Relaxed structures: P-6m2 TaN(10-11) on Cmc21 MoP2(111)

6 cells of TaN(10-11) on 2 of MoP2(111), with [1-210] along [10-1]; the film is strained by +1.3% and −0.7% in the plane and +0.1% along its normal. The learned potential PET-MAD placed the film on the substrate, for up to three pairs of terminations. DFT then relaxed up to 6 Å on each side of the interface, with the rest of the substrate held and the rest of the film rigid, and the same atoms of each slab alone.

The interface (20 Mo, 42 N, 40 P and 42 Ta atoms), relaxed in r2SCAN+rVV10:
144
Lattice="0.857 5.8416 0 -11.6199 0 0 0 0 38.4" pbc="T T F"
P -8.606 1.026 6.583
P -2.796 1.026 6.583
Mo -8.492 3.263 7.141
Mo -2.682 3.263 7.141
P -6.39 4.483 7.42
P -0.58 4.483 7.42
P -9.269 5.564 7.479
P -3.459 5.564 7.479
Mo -6.523 0.909 7.824
Mo -0.713 0.909 7.824
P -10.782 2.858 7.862
P -4.972 2.858 7.862
P -7.868 2.503 9.202
P -2.058 2.503 9.202
Mo -7.683 4.959 9.53
Mo -1.873 4.959 9.53
P -6.345 0.139 10.06
P -0.535 0.139 10.06
P -9.29 1.331 10.318
P -3.48 1.331 10.318
Mo -5.667 2.531 10.333
Mo 0.143 2.531 10.333
P -9.888 4.42 10.537
P -4.078 4.42 10.537
P -6.984 4.088 11.731
P -1.174 4.088 11.731
Mo -7.672 0.7 12.102
Mo -1.862 0.7 12.102
P -11.303 1.738 12.669
P -5.493 1.738 12.669
P -8.397 2.952 12.89
P -2.587 2.952 12.89
Mo -10.614 4.115 12.914
Mo -4.805 4.115 12.914
P -9.89 0.187 13.146
P -4.08 0.187 13.146
P -6.106 5.69 14.317
P -0.322 5.666 14.335
Mo -6.815 2.278 14.704
Mo -0.991 2.252 14.689
P -10.428 3.318 15.254
P -4.632 3.333 15.269
P -7.527 4.538 15.449
P -1.731 4.505 15.486
Mo -9.761 5.689 15.531
Mo -3.947 5.692 15.489
P -3.214 1.724 15.618
P -9.033 1.758 15.747
P -0.27 1.41 17.05
P -6.03 1.495 17.012
Mo -0.139 3.828 17.254
Mo -6.008 3.914 17.251
P -7.62 0.303 17.896
Mo -3.827 1.381 17.913
P -9.649 5.006 17.909
Mo -9.678 1.479 18.102
P -2.394 3.29 18.083
P -3.859 4.893 18.061
P -1.716 0.176 18.183
P -8.146 3.478 18.184
Ta 0.094 4.248 20.114
Ta -0.333 1.255 20.16
Ta -7.82 2.112 20.236
Ta -3.872 3.198 20.195
Ta -7.438 5.053 20.171
Ta -4.305 0.288 20.262
N -10.038 2.396 20.455
N -9.653 5.369 20.648
N -6.412 0.527 20.674
N -2.432 1.551 20.72
N -6.002 3.465 20.663
N -1.991 4.494 20.692
Ta -2.147 0.014 22.147
Ta -9.774 0.932 22.08
Ta -1.717 2.936 22.122
Ta -9.351 3.858 22.076
Ta -5.321 4.852 22.138
Ta -5.735 1.94 22.153
N -0.302 1.244 22.414
N -7.921 2.199 22.425
N 0.127 4.155 22.439
N -7.508 5.116 22.429
N -4.317 0.284 22.503
N -3.896 3.2 22.465
Ta -7.635 0.684 24.03
Ta -3.602 1.675 24.049
Ta -11.203 2.635 24.02
Ta -7.206 3.609 24.031
Ta -3.176 4.592 24.046
Ta -10.776 5.552 24.027
N -9.802 0.961 24.335
N -9.375 3.882 24.335
N -5.79 1.944 24.365
N -1.756 2.92 24.352
N -5.363 4.862 24.359
N -1.328 5.84 24.362
Ta -5.484 0.417 25.935
Ta -1.468 1.39 25.935
Ta -9.072 2.364 25.935
Ta -5.056 3.337 25.935
Ta -1.04 4.311 25.935
Ta -8.643 5.285 25.935
N -7.662 0.694 26.256
N -3.646 1.667 26.256
N 0.37 2.641 26.256
N -7.234 3.614 26.256
N -3.218 4.588 26.256
N 0.798 5.562 26.256
Ta -3.348 0.144 27.835
Ta -10.952 1.118 27.835
Ta -6.935 2.091 27.835
Ta -2.919 3.065 27.835
Ta -10.523 4.038 27.835
Ta -6.507 5.012 27.835
N -5.536 0.423 28.126
N -1.52 1.396 28.126
N -9.123 2.37 28.126
N -5.107 3.343 28.126
N -1.091 4.317 28.126
N -8.695 5.291 28.126
Ta -8.822 0.847 29.74
Ta -4.806 1.82 29.74
Ta -0.789 2.794 29.74
Ta -8.393 3.767 29.74
Ta -4.377 4.741 29.74
Ta -0.361 5.715 29.74
N -3.392 0.15 30.043
N -10.996 1.124 30.043
N -6.98 2.098 30.043
N -2.963 3.071 30.043
N -10.567 4.045 30.043
N -6.551 5.018 30.043
Ta -6.614 0.573 31.616
Ta -2.598 1.546 31.616
Ta -10.201 2.52 31.616
Ta -6.185 3.494 31.616
Ta -2.169 4.467 31.616
Ta -9.773 5.441 31.616
N -8.943 0.856 31.867
N -4.927 1.829 31.867
N -0.911 2.803 31.867
N -8.515 3.777 31.867
N -4.499 4.75 31.867
N -0.483 5.724 31.867

The strained slab of P-6m2 TaN(10-11) alone (42 N and 42 Ta atoms), relaxed in r2SCAN+rVV10:
84
Lattice="0.857 5.8416 0 -11.6199 0 0 0 0 25.6" pbc="T T F"
Ta -4.16 0.281 6.975
Ta -0.144 1.255 6.975
Ta -7.748 2.229 6.975
Ta -3.732 3.202 6.975
Ta 0.285 4.176 6.975
Ta -7.319 5.149 6.975
N -6.271 0.562 7.314
N -2.255 1.536 7.314
N -9.858 2.51 7.314
N -5.842 3.483 7.314
N -1.826 4.457 7.314
N -9.43 5.431 7.314
Ta -2 0.013 8.839
Ta -9.603 0.986 8.839
Ta -5.587 1.96 8.839
Ta -1.571 2.933 8.839
Ta -9.175 3.907 8.839
Ta -5.159 4.88 8.839
N -4.166 0.288 9.141
N -0.15 1.262 9.141
N -7.754 2.235 9.141
N -3.737 3.209 9.141
N 0.279 4.182 9.141
N -7.325 5.156 9.141
Ta -7.466 0.711 10.749
Ta -3.45 1.685 10.749
Ta -11.054 2.659 10.749
Ta -7.038 3.632 10.749
Ta -3.022 4.606 10.749
Ta -10.625 5.579 10.749
N -2.037 0.015 11.064
N -9.64 0.988 11.064
N -5.624 1.962 11.064
N -1.608 2.936 11.064
N -9.212 3.909 11.064
N -5.196 4.883 11.064
Ta -5.324 0.436 12.648
Ta -1.308 1.41 12.648
Ta -8.911 2.383 12.648
Ta -4.895 3.357 12.648
Ta -0.879 4.33 12.648
Ta -8.483 5.304 12.648
N -7.502 0.713 12.969
N -3.486 1.687 12.969
N -11.089 2.66 12.969
N -7.073 3.634 12.969
N -3.057 4.608 12.969
N -10.661 5.581 12.969
Ta -3.187 0.164 14.548
Ta -10.791 1.137 14.548
Ta -6.775 2.111 14.548
Ta -2.759 3.084 14.548
Ta -10.362 4.058 14.548
Ta -6.346 5.031 14.548
N -5.375 0.442 14.839
N -1.359 1.416 14.839
N -8.963 2.389 14.839
N -4.947 3.363 14.839
N -0.931 4.337 14.839
N -8.534 5.31 14.839
Ta -8.661 0.866 16.453
Ta -4.645 1.84 16.453
Ta -0.629 2.813 16.453
Ta -8.233 3.787 16.453
Ta -4.216 4.761 16.453
Ta -0.2 5.734 16.453
N -3.231 0.17 16.756
N -10.835 1.143 16.756
N -6.819 2.117 16.756
N -2.803 3.091 16.756
N -10.406 4.064 16.756
N -6.39 5.038 16.756
Ta -6.453 0.592 18.329
Ta -2.437 1.566 18.329
Ta -10.041 2.539 18.329
Ta -6.025 3.513 18.329
Ta -2.008 4.487 18.329
Ta -9.612 5.46 18.329
N -8.783 0.875 18.58
N -4.766 1.849 18.58
N -0.75 2.822 18.58
N -8.354 3.796 18.58
N -4.338 4.77 18.58
N -0.322 5.743 18.58
